Relaxed structures from a DFT study of interstitial B inside the layer in free-standing monolayer 2H-MoSe2

They can include metastable forms and reference structures, such as a clean host or a free molecule. Learned potentials proposed many of the starting structures, and made any amorphous part.

A slab (BMo36Se72, charge +2, net moment 1 μB), relaxed in r2SCAN+rVV10:
109
Lattice="19.822 0 0 -9.911 17.1663 0 0 0 19" pbc="T T F"
Se -8.208 16.183 7.748
Se 3.293 1.905 7.801
Se 6.603 1.913 7.775
Se 9.904 1.917 7.774
Se 13.204 1.922 7.793
Se 16.488 1.925 7.813
Se 1.647 4.736 7.797
Se -1.663 4.766 7.776
Se 4.949 4.764 7.784
Se 8.251 4.775 7.773
Se 11.55 4.776 7.778
Se 14.849 4.77 7.794
Se -3.309 7.622 7.777
Se 0.003 7.609 7.784
Se 3.307 7.619 7.777
Se 6.606 7.631 7.774
Se 9.901 7.634 7.773
Se 13.203 7.631 7.774
Se -4.953 10.484 7.768
Se -1.644 10.482 7.767
Se 1.663 10.484 7.771
Se 4.967 10.494 7.777
Se 8.26 10.499 7.784
Se 11.556 10.492 7.775
Se -6.6 13.341 7.784
Se -3.295 13.347 7.766
Se 0.012 13.35 7.767
Se 3.323 13.36 7.784
Se 6.633 13.372 7.797
Se 9.908 13.363 7.801
Se -4.942 16.212 7.784
Se -1.645 16.215 7.768
Se 1.656 16.221 7.777
Se 4.953 16.225 7.776
Se -0.029 1.872 7.866
Se 8.276 16.256 7.867
Mo 6.621 0.004 9.433
Mo 9.911 0.007 9.431
Mo 13.213 0.007 9.45
Mo 4.956 2.857 9.447
Mo 8.253 2.868 9.434
Mo 11.547 2.871 9.442
Mo -0.014 5.695 9.45
Mo 3.299 5.717 9.446
Mo 6.603 5.725 9.437
Mo 9.9 5.729 9.435
Mo 13.198 5.731 9.442
Mo 16.512 5.72 9.45
Mo -1.652 8.576 9.431
Mo 1.659 8.576 9.433
Mo 4.958 8.582 9.435
Mo 8.254 8.586 9.437
Mo 11.553 8.586 9.434
Mo 14.861 8.581 9.431
Mo -3.297 11.438 9.425
Mo 0.008 11.44 9.425
Mo 3.314 11.442 9.433
Mo 9.915 11.447 9.447
Mo 13.218 11.431 9.433
Mo 6.61 11.452 9.446
Mo -4.94 14.297 9.434
Mo -1.643 14.303 9.425
Mo 1.658 14.31 9.431
Mo 4.972 14.332 9.45
Mo 16.419 0.022 9.5
Mo 1.653 2.845 9.466
Mo 14.843 2.875 9.465
Mo 18.102 2.937 9.5
Mo -8.241 14.309 9.457
Mo 8.274 14.312 9.466
Mo -9.719 17.056 9.514
Mo -6.601 17.15 9.457
B 18.268 0.897 10.513
Se 3.324 1.899 11.114
Se 6.616 1.907 11.098
Se 9.896 1.911 11.095
Se 13.175 1.916 11.112
Se -1.67 4.822 11.149
Se 1.654 4.769 11.111
Se 4.96 4.771 11.101
Se 8.252 4.774 11.096
Se 11.542 4.781 11.1
Se 14.84 4.798 11.112
Se -3.311 7.643 11.094
Se 0.003 7.629 11.09
Se 3.307 7.632 11.097
Se 6.605 7.631 11.096
Se 9.903 7.633 11.095
Se 13.204 7.641 11.095
Se -4.946 10.486 11.088
Se -1.644 10.488 11.085
Se 1.656 10.488 11.087
Se 4.955 10.488 11.097
Se 8.259 10.486 11.101
Se 11.568 10.484 11.098
Se -6.58 13.326 11.095
Se -3.287 13.342 11.087
Se 0.006 13.347 11.085
Se 6.608 13.35 11.111
Se 9.929 13.339 11.114
Se 3.306 13.35 11.09
Se -4.919 16.202 11.095
Se -1.643 16.208 11.088
Se 1.637 16.212 11.094
Se 4.901 16.203 11.149
Se 16.434 1.957 11.234
Se -8.145 16.147 11.199
Se 0.029 1.923 11.252
Se 8.261 16.18 11.252

A slab (BMo36Se72, charge +2, net moment 1 μB), relaxed in r2SCAN+rVV10:
109
Lattice="19.822 0 0 -9.911 17.1663 0 0 0 19" pbc="T T F"
Se 6.606 1.911 7.737
Se 9.915 1.911 7.737
Se 4.956 4.768 7.738
Se 8.261 4.77 7.731
Se 11.565 4.768 7.738
Se -3.303 7.618 7.75
Se 0.001 7.618 7.749
Se 3.307 7.625 7.737
Se 6.61 7.628 7.731
Se 9.911 7.628 7.731
Se 13.214 7.625 7.737
Se -4.958 10.488 7.74
Se -1.651 10.487 7.74
Se 1.656 10.488 7.74
Se 4.961 10.491 7.737
Se 8.26 10.491 7.738
Se 11.56 10.491 7.737
Se -6.616 13.357 7.749
Se -3.306 13.353 7.74
Se 0.004 13.353 7.74
Se 3.314 13.357 7.749
Se -4.964 16.218 7.749
Se -1.651 16.216 7.74
Se 1.663 16.218 7.749
Se -0.014 1.899 7.792
Se 3.293 1.913 7.751
Se 13.228 1.913 7.751
Se 16.534 1.899 7.793
Se -1.651 4.762 7.758
Se 1.652 4.755 7.751
Se 14.869 4.755 7.752
Se 6.619 13.359 7.751
Se 9.901 13.359 7.751
Se -8.264 16.216 7.758
Se 4.962 16.216 7.758
Se 8.26 16.23 7.792
Mo 3.29 0.004 9.417
Mo 6.607 0.007 9.399
Mo 9.913 0.007 9.399
Mo 13.23 0.004 9.417
Mo 1.651 2.859 9.413
Mo 4.957 2.863 9.402
Mo 8.26 2.865 9.394
Mo 11.564 2.863 9.402
Mo 14.869 2.859 9.414
Mo -0.002 5.708 9.417
Mo 3.307 5.721 9.402
Mo 6.61 5.723 9.392
Mo 9.91 5.723 9.393
Mo 13.214 5.721 9.402
Mo 16.523 5.707 9.417
Mo -1.651 8.579 9.403
Mo 1.659 8.578 9.399
Mo 4.961 8.58 9.394
Mo 8.26 8.581 9.392
Mo 11.56 8.581 9.394
Mo 14.862 8.578 9.399
Mo -3.304 11.443 9.397
Mo 0.003 11.443 9.397
Mo 3.312 11.442 9.399
Mo 6.611 11.442 9.402
Mo 9.91 11.442 9.402
Mo 13.209 11.442 9.399
Mo -4.957 14.307 9.402
Mo -1.651 14.307 9.397
Mo 1.656 14.307 9.402
Mo 4.968 14.315 9.416
Mo 8.26 14.308 9.414
Mo 11.553 14.315 9.417
Mo -1.65 2.888 9.462
Mo -9.887 17.153 9.462
Mo 6.586 17.153 9.462
B 18.171 0.954 10.876
Se 3.321 1.914 11.071
Se 6.614 1.912 11.057
Se 9.906 1.912 11.058
Se 13.2 1.914 11.072
Se -1.65 4.802 11.1
Se 1.667 4.778 11.071
Se 4.966 4.774 11.057
Se 8.26 4.772 11.053
Se 11.554 4.774 11.058
Se 14.854 4.778 11.071
Se -3.307 7.634 11.061
Se 0.006 7.634 11.061
Se 3.312 7.632 11.057
Se 6.611 7.627 11.053
Se 9.909 7.627 11.053
Se 13.208 7.632 11.058
Se -4.957 10.489 11.056
Se -1.651 10.492 11.057
Se 1.655 10.489 11.055
Se 4.958 10.483 11.057
Se 8.26 10.479 11.058
Se 11.562 10.483 11.057
Se -6.605 13.345 11.061
Se 3.303 13.345 11.061
Se 6.607 13.335 11.071
Se 9.914 13.335 11.071
Se -3.301 13.351 11.057
Se 0 13.351 11.057
Se -8.23 16.196 11.099
Se -4.948 16.214 11.061
Se -1.651 16.215 11.056
Se 1.647 16.214 11.061
Se 4.929 16.196 11.099
Se 0.05 1.936 11.269
Se 16.471 1.936 11.269
Se 8.261 16.155 11.269

A slab (BMo36Se72, charge +2, net moment 3 μB), relaxed in r2SCAN+rVV10:
109
Lattice="19.822 0 0 -9.911 17.1663 0 0 0 19" pbc="T T F"
Se 3.294 1.906 7.828
Se 6.605 1.914 7.807
Se 9.917 1.914 7.807
Se 13.228 1.906 7.829
Se -1.65 4.812 7.776
Se 1.648 4.758 7.829
Se 4.956 4.767 7.817
Se 8.261 4.768 7.808
Se 11.566 4.767 7.817
Se 14.875 4.758 7.829
Se -3.309 7.634 7.811
Se 0.01 7.635 7.811
Se 3.31 7.621 7.807
Se 6.61 7.628 7.808
Se 9.913 7.628 7.808
Se 13.212 7.621 7.807
Se -4.954 10.489 7.798
Se -1.65 10.488 7.794
Se 1.654 10.489 7.798
Se 4.966 10.489 7.807
Se 8.261 10.491 7.817
Se 11.556 10.489 7.807
Se -6.604 13.341 7.81
Se 3.304 13.341 7.811
Se -3.303 13.351 7.794
Se 0.003 13.351 7.794
Se 6.615 13.361 7.829
Se 9.907 13.361 7.828
Se -8.219 16.19 7.775
Se -4.945 16.215 7.81
Se -1.65 16.212 7.798
Se 1.645 16.215 7.811
Se 4.919 16.189 7.775
Se -0.018 1.895 7.883
Se 16.54 1.895 7.883
Se 8.261 16.235 7.883
Mo 6.621 0.005 9.463
Mo 9.901 0.005 9.463
Mo 1.658 2.863 9.493
Mo 4.957 2.858 9.477
Mo 8.261 2.86 9.467
Mo 11.565 2.858 9.477
Mo 14.864 2.863 9.493
Mo -1.65 3.052 9.534
Mo -3.287 5.733 9.482
Mo -0.012 5.733 9.482
Mo 3.304 5.722 9.477
Mo 6.613 5.723 9.47
Mo 9.909 5.723 9.47
Mo 13.218 5.722 9.477
Mo -1.65 8.59 9.463
Mo 1.665 8.589 9.463
Mo 4.958 8.582 9.468
Mo 8.261 8.578 9.47
Mo 11.565 8.582 9.467
Mo 14.858 8.589 9.463
Mo -3.298 11.445 9.455
Mo -0.002 11.445 9.456
Mo 3.305 11.43 9.463
Mo 6.608 11.444 9.477
Mo 9.914 11.445 9.477
Mo 13.217 11.43 9.463
Mo -8.24 14.311 9.481
Mo -4.947 14.3 9.462
Mo -1.65 14.3 9.455
Mo 1.647 14.3 9.463
Mo 4.94 14.311 9.482
Mo 8.261 14.299 9.493
Mo -9.744 17.07 9.534
Mo -6.603 17.147 9.481
Mo 3.303 17.147 9.482
Mo 6.443 17.069 9.534
B 18.172 0.952 10.318
Se 3.318 1.898 11.14
Se 6.614 1.906 11.13
Se 9.908 1.906 11.13
Se 13.204 1.898 11.141
Se 1.653 4.782 11.141
Se 4.964 4.771 11.132
Se 8.261 4.766 11.13
Se 11.559 4.771 11.132
Se 14.869 4.783 11.141
Se 3.308 7.633 11.13
Se 6.608 7.629 11.13
Se 9.914 7.629 11.13
Se 13.214 7.633 11.13
Se -3.311 7.656 11.125
Se 0.011 7.656 11.125
Se -4.947 10.493 11.121
Se -1.65 10.496 11.119
Se 1.648 10.493 11.121
Se 4.955 10.485 11.13
Se 8.261 10.483 11.132
Se 11.567 10.485 11.13
Se -6.586 13.329 11.124
Se -3.297 13.348 11.119
Se -0.003 13.348 11.119
Se 3.287 13.329 11.125
Se 6.596 13.343 11.141
Se 9.926 13.343 11.14
Se -4.925 16.206 11.124
Se -1.65 16.204 11.121
Se 1.626 16.206 11.125
Se 0.028 1.922 11.225
Se 16.494 1.922 11.225
Se -1.65 4.879 11.217
Se -8.161 16.156 11.216
Se 4.861 16.156 11.216
Se 8.261 16.181 11.225

A slab (BMo36Se72, net moment 1 μB), relaxed in r2SCAN+rVV10:
109
Lattice="19.822 0 0 -9.911 17.1663 0 0 0 19" pbc="T T F"
Se 4.788 16.116 7.742
Se 3.354 1.918 7.844
Se 6.631 1.913 7.84
Se 9.914 1.905 7.84
Se 0.1 1.965 7.834
Se -1.622 4.829 7.795
Se 1.687 4.805 7.844
Se 4.983 4.784 7.843
Se 8.278 4.776 7.842
Se 11.578 4.762 7.846
Se 14.886 4.753 7.845
Se -3.303 7.629 7.846
Se 0.011 7.648 7.839
Se 3.321 7.646 7.84
Se 6.624 7.641 7.842
Se 9.921 7.635 7.842
Se 13.22 7.624 7.843
Se -4.96 10.487 7.84
Se -1.663 10.485 7.839
Se 1.637 10.481 7.837
Se 4.955 10.494 7.84
Se 8.262 10.506 7.846
Se 11.562 10.496 7.843
Se -3.313 13.343 7.839
Se -0.031 13.333 7.836
Se 3.251 13.309 7.84
Se -6.606 13.351 7.846
Se 9.908 13.376 7.845
Se -8.19 16.206 7.794
Se -4.933 16.211 7.839
Se -1.667 16.203 7.837
Se 1.589 16.188 7.84
Se 13.213 1.881 7.851
Se 16.543 1.867 7.895
Se 6.585 13.363 7.852
Se 8.238 16.253 7.896
Mo 6.617 0.002 9.499
B 17.96 0.827 9.505
Mo 11.566 2.848 9.5
Mo 14.868 2.848 9.5
Mo 1.726 2.902 9.5
Mo 4.993 2.873 9.5
Mo 8.276 2.867 9.499
Mo -1.57 3.009 9.501
Mo -3.276 5.718 9.5
Mo 3.334 5.747 9.5
Mo 6.631 5.735 9.499
Mo 9.927 5.726 9.499
Mo 13.233 5.716 9.5
Mo 0.015 5.752 9.5
Mo -4.957 8.583 9.5
Mo -1.649 8.586 9.5
Mo 1.659 8.589 9.499
Mo 4.97 8.593 9.499
Mo 8.271 8.594 9.499
Mo 11.569 8.586 9.499
Mo -6.607 11.442 9.5
Mo -3.312 11.439 9.499
Mo -0.016 11.433 9.499
Mo 3.283 11.419 9.499
Mo 6.598 11.453 9.5
Mo 9.916 11.462 9.5
Mo -8.248 14.33 9.5
Mo -4.95 14.305 9.5
Mo -1.669 14.295 9.499
Mo 1.607 14.279 9.499
Mo 4.878 14.284 9.5
Mo 8.249 14.312 9.5
Mo 6.282 16.978 9.5
Mo 3.246 17.109 9.5
Mo -9.739 17.162 9.501
Mo -6.572 17.163 9.5
Mo -0.032 17.16 9.499
Se 13.213 1.881 11.148
Se 16.542 1.868 11.106
Se 6.585 13.362 11.148
Se 8.238 16.252 11.106
Se 3.355 1.918 11.156
Se 6.631 1.913 11.159
Se 9.914 1.904 11.159
Se 0.101 1.965 11.167
Se -1.622 4.83 11.205
Se 1.687 4.806 11.156
Se 4.983 4.784 11.156
Se 8.278 4.776 11.157
Se 11.578 4.762 11.153
Se 14.886 4.753 11.154
Se -3.303 7.63 11.153
Se 0.011 7.648 11.16
Se 3.321 7.646 11.159
Se 6.624 7.641 11.157
Se 9.921 7.635 11.157
Se 13.22 7.624 11.157
Se -4.96 10.487 11.159
Se -1.663 10.485 11.16
Se 1.636 10.481 11.162
Se 4.955 10.493 11.159
Se 8.262 10.506 11.153
Se 11.562 10.496 11.157
Se -3.313 13.343 11.16
Se -0.031 13.333 11.163
Se 3.251 13.308 11.159
Se -6.606 13.351 11.153
Se 9.909 13.375 11.154
Se -8.189 16.206 11.206
Se -4.932 16.211 11.16
Se -1.667 16.203 11.162
Se 1.589 16.188 11.159
Se 4.787 16.115 11.258

A slab (BMo36Se72, net moment 1 μB), relaxed in r2SCAN+rVV10:
109
Lattice="19.822 0 0 -9.911 17.1663 0 0 0 19" pbc="T T F"
Se -8.086 16.113 7.742
Se 6.61 1.902 7.841
Se 9.893 1.911 7.841
Se 13.17 1.916 7.844
Se 16.423 1.962 7.834
Se -1.677 4.829 7.795
Se 1.637 4.751 7.845
Se 4.945 4.76 7.847
Se 8.246 4.774 7.842
Se 11.541 4.781 7.843
Se 14.837 4.804 7.844
Se -3.309 7.647 7.84
Se 0.004 7.628 7.847
Se 3.304 7.622 7.843
Se 6.602 7.632 7.842
Se 9.9 7.639 7.842
Se 13.203 7.644 7.841
Se -4.935 10.48 7.838
Se -1.635 10.483 7.84
Se 1.662 10.485 7.841
Se 4.962 10.494 7.843
Se 8.262 10.504 7.847
Se 11.569 10.491 7.841
Se -6.55 13.306 7.841
Se -3.268 13.331 7.837
Se 0.015 13.341 7.84
Se 3.308 13.349 7.847
Se 6.615 13.373 7.845
Se -4.887 16.186 7.841
Se -1.632 16.201 7.838
Se 1.635 16.209 7.84
Se 4.892 16.204 7.795
Se -0.02 1.866 7.894
Se 3.31 1.879 7.851
Se 9.939 13.36 7.852
Se 8.286 16.25 7.895
Mo 9.907 0 9.5
B 18.387 0.831 9.502
Mo 1.656 2.846 9.499
Mo 4.957 2.845 9.5
Mo 8.248 2.865 9.5
Mo 11.531 2.871 9.5
Mo 14.798 2.901 9.5
Mo -1.729 3.009 9.5
Mo -0.022 5.716 9.5
Mo 3.29 5.714 9.5
Mo 6.597 5.724 9.5
Mo 9.893 5.733 9.5
Mo 13.19 5.745 9.5
Mo -3.313 5.751 9.5
Mo -4.957 8.587 9.5
Mo -1.649 8.584 9.5
Mo 1.658 8.581 9.5
Mo 4.955 8.584 9.5
Mo 8.252 8.592 9.5
Mo 11.554 8.591 9.5
Mo -6.581 11.417 9.5
Mo -3.282 11.431 9.5
Mo 0.014 11.437 9.5
Mo 3.309 11.44 9.5
Mo 6.608 11.46 9.5
Mo 9.926 11.45 9.5
Mo -8.177 14.281 9.5
Mo -4.906 14.277 9.5
Mo -1.63 14.293 9.5
Mo 1.652 14.303 9.5
Mo 4.95 14.328 9.5
Mo 8.275 14.309 9.499
Mo -9.581 16.976 9.5
Mo -6.545 17.107 9.5
Mo -3.267 17.158 9.5
Mo 3.275 17.161 9.5
Mo 6.443 17.16 9.5
Se -0.019 1.866 11.105
Se 3.31 1.879 11.148
Se 9.939 13.36 11.148
Se 8.286 16.249 11.105
Se 6.609 1.903 11.159
Se 9.893 1.911 11.16
Se 13.17 1.916 11.156
Se 16.423 1.962 11.165
Se -1.676 4.829 11.206
Se 1.637 4.751 11.154
Se 4.945 4.76 11.153
Se 8.245 4.774 11.158
Se 11.541 4.781 11.157
Se 14.837 4.804 11.156
Se -3.309 7.647 11.161
Se 0.005 7.628 11.154
Se 3.304 7.622 11.157
Se 6.602 7.632 11.158
Se 9.9 7.639 11.158
Se 13.203 7.644 11.16
Se -4.935 10.48 11.163
Se -1.635 10.483 11.161
Se 1.662 10.485 11.16
Se 4.962 10.494 11.157
Se 8.262 10.504 11.153
Se 11.568 10.491 11.159
Se -6.55 13.306 11.16
Se -3.268 13.331 11.164
Se 0.015 13.341 11.161
Se 3.308 13.349 11.154
Se 6.615 13.373 11.154
Se -4.888 16.186 11.16
Se -1.632 16.201 11.163
Se 1.635 16.209 11.161
Se 4.892 16.204 11.205
Se -8.087 16.113 11.258

A slab (BMo36Se72, charge +1), relaxed in r2SCAN+rVV10:
109
Lattice="19.822 0 0 -9.911 17.1663 0 0 0 19" pbc="T T F"
Se -8.068 16.103 7.732
Se 6.604 1.904 7.83
Se 9.881 1.917 7.83
Se 13.146 1.932 7.838
Se 16.384 1.986 7.814
Se 1.63 4.729 7.847
Se -1.693 4.773 7.833
Se 4.936 4.759 7.843
Se 8.231 4.781 7.832
Se 11.52 4.794 7.83
Se 14.811 4.816 7.838
Se -3.31 7.631 7.832
Se 0.001 7.601 7.847
Se 3.301 7.615 7.841
Se 6.594 7.637 7.835
Se 9.887 7.648 7.832
Se 13.191 7.651 7.83
Se -4.929 10.471 7.825
Se -1.626 10.47 7.832
Se 1.672 10.479 7.837
Se 4.967 10.501 7.841
Se 8.258 10.513 7.843
Se 11.564 10.495 7.83
Se -6.539 13.297 7.829
Se -3.255 13.324 7.824
Se 0.031 13.339 7.832
Se 3.329 13.365 7.847
Se 6.631 13.391 7.846
Se -4.874 16.181 7.829
Se -1.621 16.2 7.825
Se 1.647 16.217 7.831
Se 4.932 16.247 7.833
Se -0.033 1.842 7.926
Se 3.307 1.876 7.852
Se 9.94 13.365 7.851
Se 8.3 16.274 7.925
Mo 9.913 0.005 9.49
Mo 13.18 0.02 9.501
Mo 16.391 0.123 9.525
Mo 1.654 2.831 9.509
Mo 4.954 2.843 9.497
Mo 8.237 2.87 9.49
Mo 11.51 2.888 9.492
Mo 14.771 2.916 9.505
Mo 18 2.911 9.526
Mo -0.026 5.685 9.505
Mo 3.281 5.706 9.501
Mo 6.586 5.729 9.494
Mo 9.878 5.741 9.491
Mo 16.484 5.742 9.501
Mo 13.166 5.755 9.492
Mo -1.652 8.568 9.495
Mo 1.656 8.569 9.497
Mo 4.951 8.586 9.497
Mo 8.243 8.598 9.494
Mo 11.544 8.598 9.49
Mo 14.864 8.58 9.49
Mo -6.576 11.409 9.489
Mo -3.275 11.423 9.488
Mo 0.022 11.432 9.492
Mo 3.318 11.447 9.497
Mo 6.611 11.472 9.501
Mo 9.926 11.455 9.497
Mo -8.162 14.269 9.497
Mo -4.893 14.269 9.488
Mo -1.619 14.291 9.488
Mo 1.665 14.313 9.494
Mo 4.975 14.347 9.504
Mo 8.286 14.319 9.509
Mo -9.528 16.945 9.517
Mo -6.527 17.1 9.497
Mo -3.257 17.157 9.489
B 18.492 0.771 9.704
Se -0.02 1.85 11.137
Se 3.32 13.362 11.15
Se 8.299 16.259 11.136
Se 3.32 1.868 11.151
Se 6.61 1.9 11.153
Se 9.878 1.916 11.151
Se 13.131 1.934 11.16
Se 16.348 2.006 11.225
Se 1.634 4.738 11.164
Se -1.699 4.797 11.187
Se 4.942 4.759 11.152
Se 8.234 4.779 11.151
Se 11.518 4.795 11.153
Se 14.802 4.828 11.16
Se -3.315 7.641 11.158
Se -0.001 7.61 11.15
Se 3.302 7.619 11.156
Se 6.596 7.636 11.155
Se 9.89 7.646 11.151
Se 13.191 7.654 11.151
Se -4.929 10.473 11.151
Se -1.629 10.475 11.151
Se 1.667 10.482 11.153
Se 4.964 10.498 11.156
Se 8.261 10.507 11.152
Se 11.571 10.492 11.153
Se -6.531 13.291 11.151
Se -3.255 13.324 11.152
Se 0.025 13.34 11.15
Se 6.625 13.383 11.164
Se 9.953 13.358 11.151
Se -4.865 16.176 11.151
Se -1.623 16.199 11.151
Se 1.637 16.216 11.158
Se 4.908 16.24 11.186
Se -8.037 16.084 11.268

A slab (BMo36Se72, charge +1), relaxed in HSE06:
109
Lattice="19.6876 0 0 -9.8438 17.05 0 0 0 19" pbc="T T F"
Se -7.995 15.983 7.741
Se 6.559 1.891 7.842
Se 9.81 1.905 7.842
Se 13.048 1.921 7.845
Se 16.257 1.981 7.809
Se 1.618 4.702 7.849
Se 8.174 4.749 7.844
Se -1.688 4.753 7.832
Se 11.438 4.763 7.842
Se 14.704 4.79 7.845
Se -3.291 7.586 7.84
Se 3.276 7.566 7.849
Se 6.548 7.587 7.845
Se 9.818 7.597 7.844
Se 13.099 7.602 7.842
Se -4.896 10.401 7.839
Se -1.617 10.402 7.844
Se 1.657 10.41 7.847
Se 4.93 10.43 7.849
Se 11.486 10.424 7.842
Se -6.49 13.203 7.841
Se -3.233 13.233 7.838
Se 0.028 13.249 7.844
Se 6.581 13.299 7.849
Se -4.835 16.069 7.841
Se -1.611 16.09 7.839
Se 1.629 16.108 7.84
Se 4.885 16.136 7.832
Se -0.034 1.829 7.921
Se 3.286 1.861 7.859
Se 4.902 4.727 7.852
Se -0.002 7.553 7.855
Se 8.201 10.441 7.852
Se 3.302 13.275 7.855
Se 9.876 13.274 7.858
Se 8.244 16.166 7.921
Mo 9.844 0.005 9.496
Mo 13.087 0.02 9.499
Mo 16.271 0.125 9.508
Mo 1.641 2.816 9.503
Mo 4.918 2.824 9.499
Mo 8.179 2.852 9.496
Mo 11.429 2.869 9.496
Mo 14.667 2.899 9.501
Mo 17.871 2.897 9.508
Mo -0.029 5.646 9.501
Mo 3.255 5.668 9.5
Mo 6.539 5.691 9.498
Mo 9.808 5.704 9.496
Mo 13.074 5.718 9.496
Mo 16.37 5.707 9.499
Mo -1.643 8.511 9.497
Mo 1.643 8.513 9.499
Mo 4.915 8.529 9.499
Mo 8.185 8.542 9.498
Mo 11.464 8.541 9.496
Mo 14.762 8.523 9.496
Mo -6.531 11.331 9.495
Mo -3.253 11.346 9.495
Mo 0.021 11.355 9.497
Mo 3.293 11.371 9.499
Mo 6.563 11.397 9.5
Mo 9.857 11.379 9.499
Mo -8.103 14.167 9.499
Mo -4.858 14.172 9.495
Mo -1.608 14.194 9.495
Mo 1.652 14.217 9.497
Mo 8.226 14.221 9.503
Mo 4.94 14.252 9.501
Mo -9.46 16.829 9.506
Mo -6.477 16.984 9.499
Mo -3.234 17.041 9.495
B 18.365 0.765 9.57
Se -0.029 1.832 11.101
Se 3.291 1.858 11.142
Se 9.809 1.904 11.149
Se 4.904 4.727 11.146
Se 8.175 4.748 11.149
Se -0.003 7.557 11.143
Se 3.277 7.568 11.149
Se 9.819 7.596 11.149
Se 13.099 7.603 11.149
Se -1.618 10.403 11.149
Se 1.656 10.411 11.149
Se 4.929 10.429 11.149
Se 8.202 10.439 11.146
Se 0.026 13.25 11.149
Se 3.299 13.274 11.143
Se 9.88 13.271 11.142
Se 8.244 16.16 11.101
Se 6.562 1.889 11.151
Se 13.043 1.921 11.152
Se 16.245 1.988 11.203
Se 1.619 4.705 11.154
Se -1.69 4.761 11.174
Se 11.438 4.763 11.15
Se 14.701 4.794 11.152
Se -3.293 7.589 11.154
Se 6.549 7.586 11.151
Se -4.896 10.401 11.152
Se 11.489 10.423 11.151
Se -6.486 13.201 11.151
Se -3.232 13.233 11.153
Se 6.579 13.296 11.154
Se -4.831 16.067 11.151
Se -1.611 16.09 11.152
Se 1.626 16.107 11.154
Se 4.876 16.133 11.174
Se -7.984 15.976 11.259

A slab (BMo36Se72, net moment 1 μB), relaxed in HSE06:
109
Lattice="19.6876 0 0 -9.8438 17.05 0 0 0 19" pbc="T T F"
Se 6.585 1.899 7.846
Se 9.845 1.891 7.847
Se 0.098 1.95 7.844
Se 8.22 4.743 7.848
Se -1.613 4.802 7.8
Se 1.674 4.773 7.85
Se 4.947 4.75 7.849
Se 0.009 7.598 7.845
Se 3.297 7.594 7.846
Se 6.578 7.589 7.848
Se 9.852 7.582 7.848
Se 13.128 7.573 7.849
Se -4.928 10.415 7.846
Se -1.654 10.414 7.845
Se 1.623 10.41 7.843
Se 4.92 10.422 7.847
Se 11.482 10.424 7.849
Se -0.033 13.242 7.842
Se 3.226 13.216 7.846
Se -3.292 13.251 7.845
Se 4.748 16.002 7.751
Se -8.13 16.093 7.799
Se -4.899 16.1 7.845
Se -1.657 16.092 7.843
Se 1.574 16.077 7.846
Se 3.331 1.903 7.85
Se 13.122 1.868 7.859
Se 16.431 1.852 7.907
Se 11.498 4.729 7.853
Se 14.784 4.722 7.851
Se -3.282 7.579 7.852
Se 8.204 10.434 7.853
Se -6.562 13.259 7.853
Se 6.539 13.272 7.859
Se 9.841 13.283 7.851
Se 8.18 16.146 7.908
Mo 6.571 0.001 9.499
B 17.838 0.821 9.497
Mo 8.218 2.847 9.499
Mo 11.486 2.827 9.499
Mo 14.764 2.831 9.5
Mo 1.714 2.883 9.499
Mo 4.958 2.852 9.499
Mo -1.558 2.993 9.499
Mo -3.257 5.681 9.499
Mo 0.013 5.716 9.499
Mo 3.309 5.709 9.499
Mo 6.584 5.695 9.498
Mo 9.858 5.687 9.499
Mo 13.142 5.678 9.499
Mo -1.639 8.528 9.499
Mo 1.646 8.531 9.498
Mo 4.935 8.535 9.498
Mo 8.214 8.535 9.499
Mo 11.488 8.527 9.499
Mo 14.763 8.525 9.499
Mo 3.258 11.34 9.499
Mo -3.291 11.361 9.499
Mo -0.018 11.355 9.499
Mo 6.551 11.375 9.499
Mo 9.848 11.384 9.499
Mo 13.124 11.363 9.499
Mo -8.192 14.23 9.499
Mo -4.917 14.207 9.499
Mo -1.659 14.197 9.499
Mo 1.593 14.18 9.499
Mo 4.841 14.182 9.5
Mo 8.194 14.212 9.5
Mo 6.237 16.862 9.501
Mo -9.668 17.044 9.499
Mo -6.527 17.044 9.499
Mo -0.034 17.043 9.499
Mo 3.218 16.993 9.5
Se 3.331 1.903 11.148
Se 13.122 1.869 11.14
Se 16.432 1.853 11.093
Se 8.22 4.743 11.149
Se 11.498 4.729 11.145
Se 14.783 4.722 11.147
Se 1.674 4.774 11.148
Se 4.947 4.75 11.148
Se -3.282 7.579 11.145
Se 6.577 7.589 11.149
Se 9.852 7.582 11.15
Se 13.128 7.573 11.149
Se 8.204 10.434 11.145
Se 11.482 10.424 11.149
Se -6.561 13.259 11.145
Se 6.539 13.271 11.14
Se 9.841 13.283 11.148
Se 8.181 16.146 11.092
Se 6.585 1.899 11.151
Se 9.845 1.891 11.151
Se 0.097 1.95 11.154
Se -1.613 4.802 11.198
Se 0.009 7.598 11.152
Se 3.297 7.594 11.151
Se -4.928 10.415 11.152
Se -1.654 10.414 11.152
Se 1.623 10.41 11.154
Se 4.92 10.421 11.151
Se -0.033 13.241 11.155
Se 3.225 13.216 11.152
Se -3.292 13.251 11.152
Se 4.747 16.002 11.249
Se -8.13 16.093 11.199
Se -4.899 16.1 11.153
Se -1.657 16.092 11.154
Se 1.574 16.076 11.152
